Relaxed point defects in Sn5ZrCdO13 (C2/m)

Each is one defect in a periodic cell, named by the atoms that it adds and removes. Nearby atoms may have rearranged, and its site needn't be the most stable one. Unless it was free, the lattice is the bulk crystal's, which may come from another functional.

O in place of one Cd atom (Cd7O105Sn40Zr8, charge +2), loosely relaxed in r2SCAN:
160
Lattice="-0.5728 -6.4391 6.7519 0.5728 -6.4391 -6.7519 23.0622 -1.6098 -0.3953" pbc="T T T"
O 12.99 -7.609 -6.151
Sn 15.289 -8.014 -6.145
O 12.26 -6.469 -6.063
O 17.264 -8.039 -6.004
O 19.818 -8.068 -5.759
Sn 21.868 -8.056 -5.589
O 0.842 -6.442 -5.023
Sn 2.13 -8.054 -4.912
Sn 2.141 -4.834 -4.911
O 3.436 -6.447 -4.787
O 15.122 -6.44 -4.842
Sn 5.48 -6.448 -4.621
O 7.55 -6.449 -4.483
O 21.711 -9.667 -4.285
Zr 8.924 -8.01 -4.312
O 21.721 -6.441 -4.286
Zr 8.925 -4.888 -4.31
O 10.265 -9.735 -4.139
O 10.174 -6.45 -4.083
O 18.265 -9.654 -3.821
O 18.281 -6.434 -3.818
O 5.382 -8.057 -3.3
O 5.384 -4.84 -3.301
O 13.437 -8.045 -2.893
O 13.438 -4.824 -2.882
Zr 14.76 -9.656 -2.782
O 1.955 -8.053 -2.845
Zr 14.778 -6.435 -2.76
O 1.957 -4.834 -2.846
O 16.091 -11.261 -2.675
O 16.104 -8.063 -2.643
O 16.103 -4.806 -2.643
Sn 18.17 -11.262 -2.503
Sn 18.174 -8.043 -2.5
Sn 18.175 -4.821 -2.499
Cd 11.3 -11.225 -2.415
O 8.633 -11.305 -2.291
O 20.221 -11.266 -2.334
O 8.617 -8.085 -2.272
O 20.224 -8.043 -2.329
O 8.615 -4.82 -2.272
O 20.223 -4.828 -2.329
Sn 21.53 -9.655 -2.218
Sn 21.536 -6.436 -2.221
O 22.832 -11.267 -2.097
O 22.835 -8.05 -2.111
O 22.834 -4.826 -2.11
Cd 11.672 -8.063 -1.704
Cd 11.66 -4.838 -1.713
Sn 1.824 -9.663 -1.539
Sn 1.827 -6.443 -1.539
Sn 1.825 -3.224 -1.54
O 3.888 -9.668 -1.365
O 3.889 -3.228 -1.363
O 3.89 -6.447 -1.347
O 18.068 -12.873 -1.189
Sn 5.167 -11.279 -1.238
O 18.062 -9.654 -1.189
Sn 5.171 -8.062 -1.241
O 18.026 -6.434 -1.189
Sn 5.171 -4.837 -1.241
O 18.06 -3.213 -1.189
Sn 5.166 -1.617 -1.238
O 6.493 -9.678 -1.102
O 6.492 -6.45 -1.103
O 6.491 -3.219 -1.102
Sn 8.529 -9.685 -0.984
Sn 8.523 -6.454 -0.996
Sn 8.525 -3.219 -0.981
O 10.571 -9.774 -0.939
O 10.525 -6.451 -0.858
O 10.56 -3.134 -0.931
O 14.609 -12.868 -0.691
O 14.522 -9.744 -0.689
O 14.57 -6.441 -0.697
O 14.518 -3.133 -0.692
O 1.741 -11.272 -0.225
O 21.357 -9.654 -0.15
O 1.734 -8.052 -0.225
O 21.361 -6.44 -0.153
O 1.728 -4.832 -0.227
O 21.357 -3.227 -0.151
O 1.74 -1.614 -0.226
O 21.366 -12.881 -0.149
O 8.52 -8.073 0.342
O 8.512 -4.835 0.341
O 8.554 -11.28 0.352
O 8.553 -1.618 0.352
O 12.5 -8.132 0.496
O 12.499 -4.754 0.489
Sn 14.728 -11.299 0.613
Sn 14.51 -8.075 0.61
Sn 14.507 -4.804 0.605
O 12.397 -11.774 0.709
O 4.998 -11.277 0.824
O 16.7 -11.274 0.752
O 5.018 -8.061 0.826
O 16.551 -8.082 0.76
O 5.024 -4.835 0.826
O 16.549 -4.796 0.754
O 5 -1.62 0.823
Sn 18.022 -12.88 0.885
Sn 17.96 -9.64 0.877
Sn 17.855 -6.437 0.87
Sn 17.953 -3.235 0.877
O 19.246 -11.249 0.993
O 19.186 -8.017 0.987
O 19.184 -4.856 0.985
Sn 21.292 -11.268 1.162
Cd 11.279 -9.781 1.168
Sn 21.254 -8.044 1.158
Sn 21.256 -4.836 1.158
Cd 11.282 -3.108 1.176
Cd 11.363 -6.441 1.263
O 0.265 -9.668 1.729
O 0.241 -6.443 1.727
O 0.246 -3.215 1.727
Sn 1.539 -8.05 1.838
Sn 1.524 -4.829 1.837
O 14.321 -9.764 1.878
O 14.406 -6.438 1.894
O 14.33 -3.119 1.876
O 2.854 -9.656 1.964
O 2.83 -6.439 1.959
O 2.847 -3.234 1.964
Sn 4.891 -9.673 2.134
Sn 4.85 -6.448 2.125
Sn 4.884 -3.222 2.135
O 6.938 -6.454 2.245
O 6.965 -9.688 2.282
O 6.959 -3.208 2.28
Zr 8.181 -8.082 2.371
Zr 8.165 -4.818 2.365
O 21.139 -9.653 2.466
O 21.14 -6.439 2.469
O 9.697 -9.606 2.621
O 9.698 -6.446 2.655
O 17.694 -9.651 2.931
O 17.666 -6.433 2.928
O 4.824 -8.053 3.448
O 4.828 -4.843 3.448
O 12.828 -8.04 3.811
O 12.829 -4.828 3.806
O 1.375 -8.052 3.905
Zr 14.171 -6.434 3.934
O 1.369 -4.833 3.905
Zr 14.187 -9.652 3.974
O 15.517 -8.046 4.08
Sn 17.596 -8.042 4.248
Cd 10.737 -8.113 4.374
O 19.647 -8.044 4.416
Sn 20.957 -9.655 4.532
O 8.062 -8.033 4.464
Sn 20.959 -6.435 4.535
O 22.258 -8.048 4.654
Sn 1.249 -6.443 5.213
O 3.314 -6.446 5.382
O 10.042 -6.438 5.649
O 5.92 -6.448 5.66
Sn 7.953 -6.449 5.81

O in place of one Cd atom (Cd7O105Sn40Zr8, charge -2), loosely relaxed in r2SCAN:
160
Lattice="-0.5728 -6.4391 6.7519 0.5728 -6.4391 -6.7519 23.0622 -1.6098 -0.3953" pbc="T T T"
Sn 15.147 -8.02 -6.138
O 17.217 -8.047 -5.999
O 19.803 -8.045 -5.762
Sn 21.844 -8.048 -5.602
O 0.828 -6.441 -5.045
O 10.318 -6.444 -4.997
Sn 2.135 -8.051 -4.934
Sn 2.136 -4.834 -4.934
O 3.418 -6.443 -4.82
O 15.193 -6.425 -4.812
Sn 5.495 -6.448 -4.662
O 7.537 -6.447 -4.497
Zr 8.937 -8.027 -4.388
Zr 8.94 -4.867 -4.387
O 21.74 -9.657 -4.29
O 21.739 -6.437 -4.29
O 10.221 -9.663 -4.229
O 18.334 -9.647 -3.811
O 18.345 -6.428 -3.812
O 10.263 -6.452 -3.492
O 5.322 -8.052 -3.355
O 5.322 -4.842 -3.355
O 13.461 -8.073 -2.88
O 1.913 -8.047 -2.873
O 1.914 -4.829 -2.873
O 13.46 -4.788 -2.882
Zr 14.822 -9.65 -2.777
Zr 14.751 -6.43 -2.819
O 16.179 -11.26 -2.665
O 16.152 -8.02 -2.644
O 16.15 -4.837 -2.64
Sn 18.2 -11.258 -2.498
Sn 18.177 -8.034 -2.502
Sn 18.176 -4.821 -2.502
O 8.456 -11.245 -2.364
O 20.255 -11.263 -2.34
O 8.498 -8.072 -2.325
O 20.243 -8.045 -2.34
O 8.5 -4.821 -2.324
O 20.244 -4.822 -2.34
Sn 21.536 -9.652 -2.228
Sn 21.527 -6.434 -2.229
O 22.837 -11.263 -2.115
O 22.832 -8.042 -2.116
O 22.833 -4.829 -2.116
Cd 11.67 -8.056 -1.671
Cd 11.676 -4.827 -1.663
Cd 11.763 -11.297 -1.587
Sn 1.82 -9.658 -1.561
Sn 1.814 -6.437 -1.562
Sn 1.817 -3.218 -1.561
O 3.848 -9.664 -1.407
O 3.847 -6.443 -1.401
O 3.847 -3.222 -1.407
Sn 5.164 -11.271 -1.294
Sn 5.151 -8.052 -1.29
Sn 5.152 -4.834 -1.291
Sn 5.164 -1.615 -1.294
O 18.145 -12.87 -1.183
O 6.414 -9.655 -1.157
O 18.13 -9.646 -1.185
O 6.426 -6.444 -1.161
O 18.135 -6.429 -1.181
O 6.415 -3.233 -1.159
O 18.131 -3.213 -1.184
Sn 8.478 -9.668 -1.027
Sn 8.485 -6.447 -1.02
Sn 8.481 -3.227 -1.026
O 10.483 -9.67 -0.877
O 10.486 -3.214 -0.872
O 10.485 -6.442 -0.823
O 14.77 -12.868 -0.719
O 14.727 -9.637 -0.704
O 14.622 -6.427 -0.713
O 14.715 -3.217 -0.704
O 1.706 -11.269 -0.252
O 1.705 -8.047 -0.25
O 1.706 -1.608 -0.251
O 21.38 -12.877 -0.162
O 21.379 -9.656 -0.161
O 21.375 -6.437 -0.161
O 1.705 -4.829 -0.25
O 21.378 -3.219 -0.161
O 8.328 -11.259 0.26
O 8.369 -8.059 0.295
O 8.369 -4.833 0.295
O 8.329 -1.632 0.259
O 12.63 -11.334 0.428
O 12.538 -8.103 0.509
O 12.537 -4.769 0.517
O 12.624 -1.529 0.452
Sn 14.577 -11.27 0.611
Sn 14.547 -8.042 0.605
Sn 14.548 -4.811 0.607
O 4.948 -11.285 0.768
O 16.645 -11.255 0.753
O 4.956 -8.058 0.773
O 16.624 -8.033 0.756
O 4.956 -4.834 0.773
O 16.624 -4.828 0.755
O 4.948 -1.608 0.767
Sn 17.92 -12.871 0.876
Sn 17.915 -9.647 0.874
Sn 17.916 -6.432 0.876
Sn 17.916 -3.217 0.875
O 19.23 -11.258 0.989
O 19.227 -8.041 0.993
O 19.226 -4.823 0.993
Sn 21.27 -11.267 1.15
Sn 21.27 -8.048 1.15
Sn 21.27 -4.827 1.15
Cd 11.403 -9.873 1.283
Cd 11.398 -6.44 1.299
Cd 11.403 -3.005 1.292
O 0.255 -9.663 1.704
O 0.254 -6.441 1.704
O 0.255 -3.22 1.705
Sn 1.557 -8.055 1.817
Sn 1.557 -4.83 1.817
O 2.846 -9.663 1.927
O 14.537 -9.647 1.925
O 2.842 -6.443 1.932
O 14.502 -6.428 1.91
O 2.845 -3.223 1.928
O 14.541 -3.208 1.926
Sn 4.923 -9.676 2.083
Sn 4.905 -6.447 2.09
Sn 4.92 -3.219 2.083
O 6.96 -9.718 2.218
O 6.929 -6.448 2.231
O 6.959 -3.175 2.216
Zr 8.281 -8.067 2.376
Zr 8.28 -4.828 2.376
O 9.649 -9.67 2.517
O 21.169 -9.656 2.462
O 9.597 -6.445 2.464
O 21.168 -6.437 2.462
O 17.761 -9.649 2.94
O 17.772 -6.429 2.941
O 4.761 -8.066 3.393
O 4.761 -4.828 3.393
O 12.916 -8.037 3.839
O 12.918 -4.822 3.835
O 1.339 -8.049 3.877
O 1.34 -4.828 3.877
Zr 14.247 -9.646 3.974
Zr 14.244 -6.431 3.974
O 15.606 -8.039 4.087
Sn 17.627 -8.039 4.252
O 7.889 -8.085 4.391
O 19.683 -8.045 4.411
Sn 20.966 -9.656 4.524
Sn 20.97 -6.435 4.524
O 22.266 -8.047 4.635
Cd 11.198 -8.022 5.185
Sn 1.251 -6.438 5.189
O 3.284 -6.443 5.331
O 9.863 -6.44 5.538
O 5.856 -6.445 5.573
Sn 7.919 -6.444 5.713

O in place of one Cd atom (Cd7O105Sn40Zr8, charge +1, atomic moments summing to 0.9 μB), loosely relaxed in r2SCAN:
160
Lattice="-0.5728 -6.4391 6.7519 0.5728 -6.4391 -6.7519 23.0622 -1.6098 -0.3953" pbc="T T T"
O 13.062 -7.621 -6.181
Sn 15.271 -8.011 -6.122
O 17.264 -8.046 -5.991
O 12.363 -6.448 -5.955
O 19.821 -8.062 -5.742
Sn 21.869 -8.056 -5.584
O 0.841 -6.443 -5.024
Sn 2.13 -8.054 -4.913
Sn 2.14 -4.835 -4.912
O 3.429 -6.448 -4.79
O 15.165 -6.442 -4.805
Sn 5.477 -6.45 -4.632
O 7.536 -6.451 -4.503
O 21.723 -9.667 -4.278
Zr 8.913 -8.016 -4.34
O 21.733 -6.442 -4.278
Zr 8.915 -4.889 -4.34
O 10.263 -9.734 -4.154
O 10.154 -6.453 -4.105
O 18.284 -9.654 -3.804
O 18.296 -6.434 -3.799
O 5.367 -8.058 -3.312
O 5.367 -4.842 -3.313
O 13.454 -8.042 -2.876
O 13.455 -4.826 -2.872
Zr 14.769 -9.662 -2.76
O 1.941 -8.053 -2.848
O 1.943 -4.833 -2.848
O 16.109 -11.262 -2.66
Zr 14.796 -6.436 -2.745
O 16.121 -8.067 -2.611
O 16.121 -4.804 -2.61
Sn 18.176 -11.262 -2.488
Sn 18.184 -8.044 -2.483
Sn 18.184 -4.82 -2.482
Cd 11.297 -11.257 -2.375
O 8.569 -11.282 -2.326
O 20.231 -11.267 -2.328
O 8.588 -8.08 -2.297
O 20.234 -8.045 -2.321
O 8.589 -4.827 -2.298
O 20.235 -4.828 -2.323
Sn 21.537 -9.658 -2.212
Sn 21.542 -6.436 -2.214
O 22.834 -11.268 -2.093
O 22.835 -8.05 -2.104
O 22.836 -4.827 -2.104
Cd 11.677 -8.068 -1.698
Cd 11.672 -4.834 -1.702
Sn 1.824 -9.663 -1.54
Sn 1.823 -6.443 -1.541
Sn 1.825 -3.222 -1.542
O 3.878 -9.672 -1.375
O 3.876 -6.447 -1.362
O 3.878 -3.224 -1.374
Sn 5.157 -8.062 -1.252
Sn 5.157 -4.837 -1.252
O 18.091 -12.873 -1.173
Sn 5.166 -11.283 -1.248
O 18.085 -9.655 -1.172
O 18.055 -6.434 -1.171
O 18.086 -3.213 -1.172
Sn 5.166 -1.616 -1.248
O 6.469 -9.672 -1.108
O 6.472 -6.45 -1.115
O 6.469 -3.227 -1.112
O 10.546 -9.756 -0.958
Sn 8.507 -9.683 -1.008
Sn 8.51 -6.453 -1.016
Sn 8.506 -3.223 -1.01
O 10.542 -3.147 -0.958
O 10.518 -6.451 -0.879
O 14.669 -12.874 -0.681
O 14.532 -9.736 -0.67
O 14.57 -6.439 -0.677
O 14.53 -3.14 -0.672
O 1.734 -11.273 -0.226
O 1.725 -8.052 -0.227
O 1.722 -4.832 -0.228
O 1.731 -1.612 -0.227
O 21.372 -12.881 -0.143
O 21.364 -9.656 -0.145
O 21.365 -6.44 -0.147
O 21.364 -3.226 -0.145
O 8.532 -11.278 0.328
O 8.497 -8.072 0.316
O 8.491 -4.834 0.314
O 8.531 -1.629 0.328
O 12.493 -8.146 0.516
O 12.492 -4.735 0.512
O 12.485 -11.709 0.631
Sn 14.701 -11.307 0.634
Sn 14.509 -8.073 0.632
Sn 14.508 -4.805 0.627
O 4.978 -11.28 0.81
O 16.693 -11.269 0.765
O 4.99 -8.059 0.813
O 16.563 -8.075 0.772
O 4.993 -4.838 0.813
O 16.562 -4.8 0.767
O 4.979 -1.619 0.811
Sn 18.008 -12.878 0.899
Sn 17.958 -9.644 0.893
Sn 17.867 -6.438 0.887
Sn 17.957 -3.233 0.893
O 19.247 -11.252 1.01
O 19.195 -8.022 1
O 19.196 -4.853 0.999
Cd 11.267 -9.841 1.142
Cd 11.271 -3.035 1.14
Sn 21.293 -11.27 1.167
Sn 21.261 -8.047 1.164
Cd 11.351 -6.438 1.248
Sn 21.263 -4.835 1.165
O 0.263 -9.669 1.727
O 0.242 -6.444 1.724
O 0.247 -3.215 1.726
Sn 1.538 -8.053 1.837
Sn 1.526 -4.829 1.836
O 14.367 -9.746 1.906
O 14.411 -6.437 1.914
O 14.368 -3.134 1.905
O 2.848 -9.658 1.961
O 2.823 -6.44 1.958
O 2.841 -3.233 1.961
Sn 4.888 -9.675 2.121
Sn 4.845 -6.449 2.116
Sn 4.882 -3.223 2.122
O 6.951 -9.693 2.247
O 6.923 -6.453 2.222
O 6.947 -3.21 2.248
Zr 8.178 -8.082 2.354
Zr 8.171 -4.821 2.352
O 21.152 -9.655 2.473
O 21.15 -6.44 2.474
O 9.69 -9.608 2.604
O 9.655 -6.45 2.596
O 17.711 -9.651 2.948
O 17.689 -6.433 2.944
O 4.807 -8.056 3.437
O 4.809 -4.842 3.437
O 12.841 -8.042 3.83
O 12.84 -4.827 3.829
O 1.362 -8.051 3.902
O 1.359 -4.834 3.902
Zr 14.197 -9.647 3.993
Zr 14.175 -6.434 3.964
O 15.536 -8.046 4.093
Sn 17.603 -8.04 4.264
O 7.997 -8.061 4.427
Cd 10.732 -8.082 4.393
O 19.658 -8.045 4.422
Sn 20.965 -9.654 4.539
Sn 20.965 -6.436 4.541
O 22.262 -8.048 4.658
Sn 1.252 -6.442 5.212
O 3.309 -6.447 5.368
O 9.992 -6.446 5.602
O 5.918 -6.45 5.651
Sn 7.973 -6.454 5.767

O in place of one Cd atom (Cd7O105Sn40Zr8, charge -1, atomic moments summing to 0.9 μB), loosely relaxed in r2SCAN:
160
Lattice="-0.5728 -6.4391 6.7519 0.5728 -6.4391 -6.7519 23.0622 -1.6098 -0.3953" pbc="T T T"
Sn 15.188 -8.011 -6.159
O 17.228 -8.046 -6.001
O 19.809 -8.049 -5.769
Sn 21.856 -8.048 -5.602
O 0.838 -6.44 -5.043
O 10.346 -6.441 -4.968
Sn 2.141 -8.051 -4.93
Sn 2.143 -4.833 -4.93
O 3.43 -6.443 -4.816
O 15.151 -6.425 -4.836
Sn 5.502 -6.447 -4.65
O 7.554 -6.447 -4.474
Zr 8.943 -8.027 -4.366
Zr 8.944 -4.866 -4.365
O 21.733 -9.658 -4.293
O 21.734 -6.437 -4.294
O 10.252 -9.657 -4.211
O 18.313 -9.647 -3.82
O 18.322 -6.429 -3.82
O 10.276 -6.449 -3.464
O 5.341 -8.052 -3.342
O 5.342 -4.84 -3.342
O 13.438 -8.072 -2.901
O 1.924 -8.046 -2.868
O 1.925 -4.828 -2.868
O 13.439 -4.788 -2.902
Zr 14.809 -9.647 -2.794
Zr 14.737 -6.43 -2.822
O 16.161 -11.251 -2.691
O 16.129 -8.023 -2.651
O 16.128 -4.836 -2.65
Sn 18.195 -11.258 -2.507
Sn 18.17 -8.035 -2.508
Sn 18.17 -4.823 -2.508
O 8.505 -11.255 -2.338
O 20.246 -11.264 -2.343
O 8.533 -8.079 -2.3
O 20.234 -8.046 -2.343
O 8.532 -4.818 -2.298
O 20.234 -4.823 -2.343
Sn 21.534 -9.652 -2.23
Sn 21.526 -6.435 -2.231
O 22.835 -11.263 -2.116
O 22.83 -8.043 -2.119
O 22.831 -4.829 -2.119
Cd 11.689 -11.299 -1.71
Cd 11.646 -8.051 -1.692
Cd 11.644 -4.834 -1.695
Sn 1.82 -9.657 -1.558
Sn 1.816 -6.436 -1.559
Sn 1.817 -3.217 -1.559
O 3.856 -9.663 -1.397
O 3.857 -6.442 -1.389
O 3.854 -3.221 -1.397
Sn 5.163 -11.271 -1.282
Sn 5.155 -8.051 -1.279
Sn 5.155 -4.833 -1.279
Sn 5.162 -1.614 -1.282
O 18.117 -12.87 -1.194
O 6.426 -9.657 -1.15
O 18.104 -9.647 -1.194
O 18.103 -6.43 -1.19
O 18.103 -3.214 -1.193
O 6.442 -6.444 -1.148
O 6.426 -3.231 -1.149
Sn 8.48 -9.672 -1.007
Sn 8.493 -6.45 -1.001
Sn 8.481 -3.226 -1.006
O 10.503 -9.689 -0.868
O 10.503 -3.197 -0.867
O 10.497 -6.443 -0.8
O 14.779 -12.868 -0.734
O 14.669 -9.655 -0.717
O 14.578 -6.427 -0.722
O 14.667 -3.198 -0.715
O 21.377 -12.877 -0.163
O 1.714 -11.269 -0.248
O 21.373 -9.655 -0.163
O 1.712 -8.046 -0.247
O 21.369 -6.437 -0.163
O 1.711 -4.828 -0.247
O 21.373 -3.22 -0.163
O 1.713 -1.608 -0.248
O 8.343 -11.258 0.283
O 8.401 -8.064 0.316
O 8.401 -4.832 0.316
O 8.346 -1.639 0.284
O 12.621 -11.398 0.369
O 12.619 -1.468 0.378
O 12.518 -8.135 0.515
O 12.517 -4.735 0.514
Sn 14.617 -11.28 0.588
Sn 14.537 -8.047 0.591
Sn 14.537 -4.806 0.592
O 16.656 -11.256 0.748
O 16.603 -8.041 0.749
O 16.603 -4.82 0.749
O 4.974 -11.283 0.782
O 4.983 -8.058 0.786
O 4.984 -4.832 0.787
O 4.974 -1.608 0.782
Sn 17.945 -12.872 0.871
Sn 17.928 -9.643 0.869
Sn 17.904 -6.432 0.868
Sn 17.929 -3.221 0.87
O 19.235 -11.256 0.982
O 19.217 -8.035 0.987
O 19.217 -4.83 0.987
Sn 21.281 -11.266 1.149
Sn 21.272 -8.046 1.148
Sn 21.272 -4.828 1.149
Cd 11.399 -9.905 1.266
Cd 11.416 -6.435 1.309
Cd 11.397 -2.968 1.266
O 0.264 -9.662 1.707
O 0.258 -6.44 1.706
O 0.259 -3.218 1.707
Sn 1.562 -8.052 1.82
Sn 1.559 -4.829 1.821
O 2.857 -9.66 1.933
O 14.478 -9.675 1.896
O 2.849 -6.441 1.936
O 14.459 -6.428 1.887
O 2.855 -3.223 1.934
O 14.478 -3.181 1.897
Sn 4.93 -9.674 2.096
Sn 4.908 -6.447 2.099
Sn 4.927 -3.218 2.097
O 6.978 -9.714 2.243
O 6.948 -6.447 2.245
O 6.977 -3.177 2.243
Zr 8.289 -8.066 2.393
Zr 8.286 -4.827 2.391
O 9.679 -9.673 2.541
O 21.162 -9.655 2.458
O 9.628 -6.444 2.51
O 21.162 -6.436 2.459
O 17.74 -9.652 2.931
O 17.744 -6.429 2.931
O 4.782 -8.063 3.406
O 4.783 -4.83 3.405
O 12.9 -8.031 3.826
O 12.9 -4.829 3.824
O 1.349 -8.048 3.881
O 1.348 -4.828 3.882
Zr 14.236 -9.649 3.958
Zr 14.249 -6.431 3.953
O 15.589 -8.048 4.06
Sn 17.622 -8.041 4.244
O 7.932 -8.081 4.415
O 19.674 -8.045 4.408
Sn 20.963 -9.658 4.522
Sn 20.969 -6.435 4.523
O 22.263 -8.048 4.635
Cd 11.122 -8.023 5.052
Sn 1.25 -6.438 5.193
O 3.29 -6.442 5.342
O 5.868 -6.445 5.586
Sn 7.922 -6.449 5.739
O 9.883 -6.442 5.659

O in place of one Zr atom (Cd8O105Sn40Zr7, charge -2), loosely relaxed in r2SCAN:
160
Lattice="-0.5728 -6.4391 6.7519 0.5728 -6.4391 -6.7519 23.0622 -1.6098 -0.3953" pbc="T T T"
Sn 15.122 -8.057 -6.196
O 17.191 -8.038 -5.996
O 19.784 -8.045 -5.761
Sn 21.819 -8.045 -5.584
Cd 12.016 -6.488 -5.549
O 0.805 -6.436 -5.02
Sn 2.115 -8.046 -4.904
O 14.991 -6.448 -4.867
O 8.524 -5.445 -4.893
Sn 2.091 -4.813 -4.906
O 7.54 -6.534 -4.821
O 3.38 -6.423 -4.784
Sn 5.416 -6.401 -4.644
O 21.727 -9.653 -4.27
Zr 9.109 -8.021 -4.315
O 21.725 -6.432 -4.273
O 10.243 -9.739 -4.162
O 10.755 -6.886 -3.86
O 18.332 -9.644 -3.806
O 18.337 -6.429 -3.808
O 5.389 -7.995 -3.312
O 5.357 -4.834 -3.313
O 13.484 -11.266 -2.88
O 13.48 -8.085 -2.905
O 13.38 -4.827 -2.941
Zr 14.819 -9.65 -2.805
O 1.913 -8.037 -2.842
Zr 14.708 -6.421 -2.792
O 1.892 -4.818 -2.845
O 16.168 -11.272 -2.687
O 16.144 -8.012 -2.667
O 16.118 -4.832 -2.704
Cd 10.923 -4.871 -2.605
Sn 18.182 -11.26 -2.502
Sn 18.161 -8.034 -2.494
Sn 18.147 -4.822 -2.502
O 20.24 -11.258 -2.321
O 8.526 -8.022 -2.323
O 20.231 -8.039 -2.32
O 8.53 -4.869 -2.294
O 20.225 -4.819 -2.322
O 8.509 -11.272 -2.173
Sn 21.522 -9.645 -2.208
Sn 21.512 -6.425 -2.209
O 22.828 -11.255 -2.094
O 22.82 -8.035 -2.093
O 22.818 -4.815 -2.097
Cd 11.644 -11.273 -1.774
Cd 11.593 -7.988 -1.822
Sn 1.814 -9.648 -1.534
Sn 1.802 -6.425 -1.533
Sn 1.803 -3.211 -1.535
O 3.861 -9.655 -1.401
O 3.844 -6.413 -1.396
O 3.844 -3.23 -1.359
O 18.109 -12.869 -1.18
Sn 5.167 -11.274 -1.247
O 18.108 -9.653 -1.181
Sn 5.132 -8.031 -1.241
O 18.111 -6.425 -1.178
Sn 5.173 -4.826 -1.239
O 18.108 -3.22 -1.178
Sn 5.134 -1.612 -1.25
O 6.434 -9.645 -1.082
O 6.428 -6.452 -1.069
O 6.43 -3.206 -1.085
Sn 8.466 -9.601 -0.996
Sn 8.503 -6.406 -0.987
Sn 8.501 -3.298 -1.008
O 10.454 -9.685 -0.852
O 10.501 -6.369 -0.903
O 10.503 -3.346 -0.948
O 14.734 -12.87 -0.721
O 14.737 -9.666 -0.718
O 14.698 -6.421 -0.719
O 14.706 -3.253 -0.72
O 1.693 -11.256 -0.221
O 1.712 -8.038 -0.221
O 1.697 -4.817 -0.219
O 1.702 -1.602 -0.22
O 21.376 -12.871 -0.14
O 21.373 -9.651 -0.142
O 21.375 -6.431 -0.14
O 21.371 -3.216 -0.14
O 8.473 -8.041 0.332
O 12.562 -8.045 0.339
O 12.57 -1.653 0.288
O 12.555 -11.267 0.374
O 8.359 -4.841 0.398
O 8.551 -1.669 0.362
O 8.281 -11.488 0.467
Sn 14.558 -11.268 0.583
Sn 14.552 -8.047 0.565
Sn 14.547 -4.836 0.619
O 12.591 -4.869 0.698
O 4.929 -11.254 0.801
O 16.618 -11.264 0.791
O 16.625 -8.053 0.754
O 4.848 -8.018 0.794
O 4.985 -4.812 0.832
O 16.621 -4.828 0.771
O 4.939 -1.589 0.821
Sn 17.904 -12.873 0.879
Sn 17.91 -9.653 0.879
Sn 17.901 -6.438 0.882
Sn 17.894 -3.216 0.881
O 19.216 -11.263 0.986
O 19.222 -8.042 0.992
O 19.212 -4.823 1.005
Cd 11.32 -3.242 1.116
Sn 21.252 -11.26 1.168
Sn 21.266 -8.043 1.169
Cd 11.29 -6.466 1.19
Sn 21.251 -4.825 1.17
Cd 11.427 -9.649 1.261
O 0.239 -9.635 1.734
O 0.255 -6.43 1.736
O 0.246 -3.214 1.737
O 14.439 -9.657 1.891
Sn 1.569 -8.036 1.851
O 14.57 -6.481 1.911
Sn 1.562 -4.813 1.852
O 14.552 -3.186 1.906
O 2.83 -9.666 1.972
O 2.84 -6.412 1.975
O 2.861 -3.2 1.984
Sn 4.911 -9.637 2.13
Sn 4.917 -6.439 2.135
Sn 4.965 -3.193 2.144
O 6.863 -9.456 2.203
O 6.938 -6.485 2.335
O 6.997 -3.169 2.33
Zr 8.322 -8.228 2.426
Zr 8.239 -4.884 2.444
O 21.148 -9.651 2.48
O 21.159 -6.434 2.483
O 9.629 -6.409 2.601
O 10.03 -9.364 2.836
O 17.761 -9.651 2.945
O 17.762 -6.438 2.948
O 4.672 -8.032 3.45
O 4.792 -4.813 3.453
O 12.892 -8.023 3.815
O 1.344 -8.039 3.913
Zr 14.234 -6.449 3.945
O 1.338 -4.819 3.913
Zr 14.138 -9.68 3.961
O 15.565 -8.081 4.096
Sn 17.585 -8.046 4.258
O 19.657 -8.036 4.439
Sn 20.936 -9.648 4.543
O 7.955 -8.097 4.471
Sn 20.951 -6.429 4.544
O 22.249 -8.042 4.657
Cd 10.957 -8.161 4.813
Sn 1.231 -6.428 5.219
O 3.27 -6.425 5.404
O 5.868 -6.467 5.626
Sn 7.935 -6.538 5.751
O 9.938 -6.469 5.836
